Relaxed structures: TiN(001) on SrF2(111) (fluorite structure)

The metal film is strained to fit the substrate, and the learned potential PET-MAD placed it. DFT then relaxed the substrate's upper half and the film's two nearest planes, with the rest of the film rigid.

The substrate's slab alone (42 F and 21 Sr atoms), relaxed in r2SCAN+rVV10:
63
Lattice="6.1129 3.5293 0 -10.1882 10.5879 0 0 0 28.2215" pbc="T T F"
F 0.007 2.352 5.5
F -2.031 5.881 5.5
F 2.044 5.881 5.5
F -8.144 9.411 5.5
F -4.069 9.411 5.5
F 0.007 9.411 5.5
F -6.106 12.94 5.5
Sr -4.071 4.706 6.324
Sr 0.004 4.706 6.324
Sr 4.08 4.706 6.324
Sr -6.109 8.235 6.324
Sr -2.033 8.235 6.324
Sr -8.146 11.764 6.324
Sr -4.071 11.764 6.324
F -2.032 3.53 7.173
F 2.043 3.53 7.173
F -4.07 7.059 7.173
F 0.005 7.059 7.173
F -10.183 10.589 7.173
F -6.107 10.589 7.173
F -2.032 10.589 7.173
F 2.039 1.176 8.812
F -4.074 4.705 8.812
F 0.002 4.705 8.812
F 4.077 4.705 8.812
F -6.111 8.234 8.812
F -2.036 8.234 8.812
F -4.074 11.764 8.812
Sr 0 0 9.663
Sr -2.038 3.529 9.663
Sr 2.038 3.529 9.663
Sr -4.075 7.059 9.663
Sr 0 7.059 9.663
Sr -6.113 10.588 9.663
Sr -2.038 10.588 9.663
F 0.001 2.353 10.514
F 4.077 2.353 10.514
F -2.036 5.882 10.514
F 2.039 5.882 10.514
F -8.149 9.412 10.514
F -4.074 9.412 10.514
F 0.001 9.411 10.514
F -2.036 3.525 12.153
F 2.039 3.525 12.153
F -4.074 7.055 12.153
F 0.002 7.055 12.153
F -6.111 10.584 12.153
F -2.036 10.584 12.153
F -4.074 14.113 12.153
Sr -0.001 2.35 13.002
Sr -2.038 5.88 13.002
Sr 2.037 5.88 13.002
Sr -8.151 9.409 13.002
Sr -4.076 9.409 13.002
Sr -0.001 9.409 13.002
Sr -6.113 12.938 13.002
F -4.075 4.703 13.824
F 0 4.703 13.824
F 4.075 4.703 13.824
F -6.113 8.232 13.824
F -2.038 8.232 13.824
F -8.15 11.762 13.824
F -4.075 11.762 13.824

The strained film alone (44 N and 44 Ti atoms), relaxed in r2SCAN+rVV10:
88
Lattice="6.1129 3.5293 0 -10.1882 10.5879 0 0 0 28.2215" pbc="T T F"
N -1.536 2.042 16.093
N 2.724 3.005 16.093
N 0.316 4.609 16.093
N -2.092 6.213 16.093
N 2.169 7.176 16.093
N -4.5 7.817 16.093
N -0.239 8.78 16.093
N -6.908 9.422 16.093
N -2.648 10.384 16.093
N -9.316 11.026 16.093
N -5.056 11.988 16.093
Ti 0.594 2.523 16.239
Ti 4.855 3.486 16.239
Ti -1.814 4.128 16.239
Ti 2.447 5.09 16.239
Ti -4.222 5.732 16.239
Ti 0.039 6.694 16.239
Ti -6.63 7.336 16.239
Ti -2.37 8.298 16.239
Ti -4.778 9.903 16.239
Ti -7.186 11.507 16.239
Ti -2.925 12.47 16.239
Ti -1.536 2.042 18.238
N 0.594 2.523 18.213
Ti 2.724 3.005 18.238
N 4.855 3.486 18.213
N -1.814 4.128 18.213
Ti 0.316 4.609 18.238
N 2.447 5.09 18.213
N -4.222 5.732 18.213
Ti -2.092 6.213 18.238
N 0.039 6.694 18.213
Ti 2.169 7.176 18.238
N -6.63 7.336 18.213
Ti -4.5 7.817 18.238
N -2.37 8.299 18.213
Ti -0.239 8.78 18.238
Ti -6.908 9.422 18.238
N -4.778 9.903 18.213
Ti -2.648 10.384 18.238
Ti -9.316 11.026 18.238
N -7.186 11.507 18.213
Ti -5.056 11.988 18.238
N -2.925 12.47 18.213
N -1.537 2.042 20.326
Ti 0.594 2.523 20.326
N 2.724 3.004 20.326
Ti 4.854 3.485 20.326
Ti -1.815 4.127 20.326
N 0.316 4.608 20.326
Ti 2.446 5.09 20.326
Ti -4.223 5.731 20.326
N -2.092 6.213 20.326
Ti 0.038 6.694 20.326
N 2.168 7.175 20.326
Ti -6.631 7.336 20.326
N -4.501 7.817 20.326
Ti -2.37 8.298 20.326
N -0.24 8.779 20.326
N -6.909 9.421 20.326
Ti -4.778 9.902 20.326
N -2.648 10.384 20.326
N -9.317 11.025 20.326
Ti -7.186 11.506 20.326
N -5.056 11.988 20.326
Ti -2.926 12.469 20.326
Ti -1.537 2.042 22.438
N 0.594 2.523 22.438
Ti 2.724 3.004 22.438
N 4.854 3.485 22.438
N -1.815 4.127 22.438
Ti 0.316 4.608 22.438
N 2.446 5.09 22.438
N -4.223 5.731 22.438
Ti -2.092 6.213 22.438
N 0.038 6.694 22.438
Ti 2.168 7.175 22.438
N -6.631 7.336 22.438
Ti -4.501 7.817 22.438
N -2.37 8.298 22.438
Ti -0.24 8.779 22.438
Ti -6.909 9.421 22.438
N -4.778 9.902 22.438
Ti -2.648 10.384 22.438
Ti -9.317 11.025 22.438
N -7.186 11.506 22.438
Ti -5.056 11.988 22.438
N -2.926 12.469 22.438
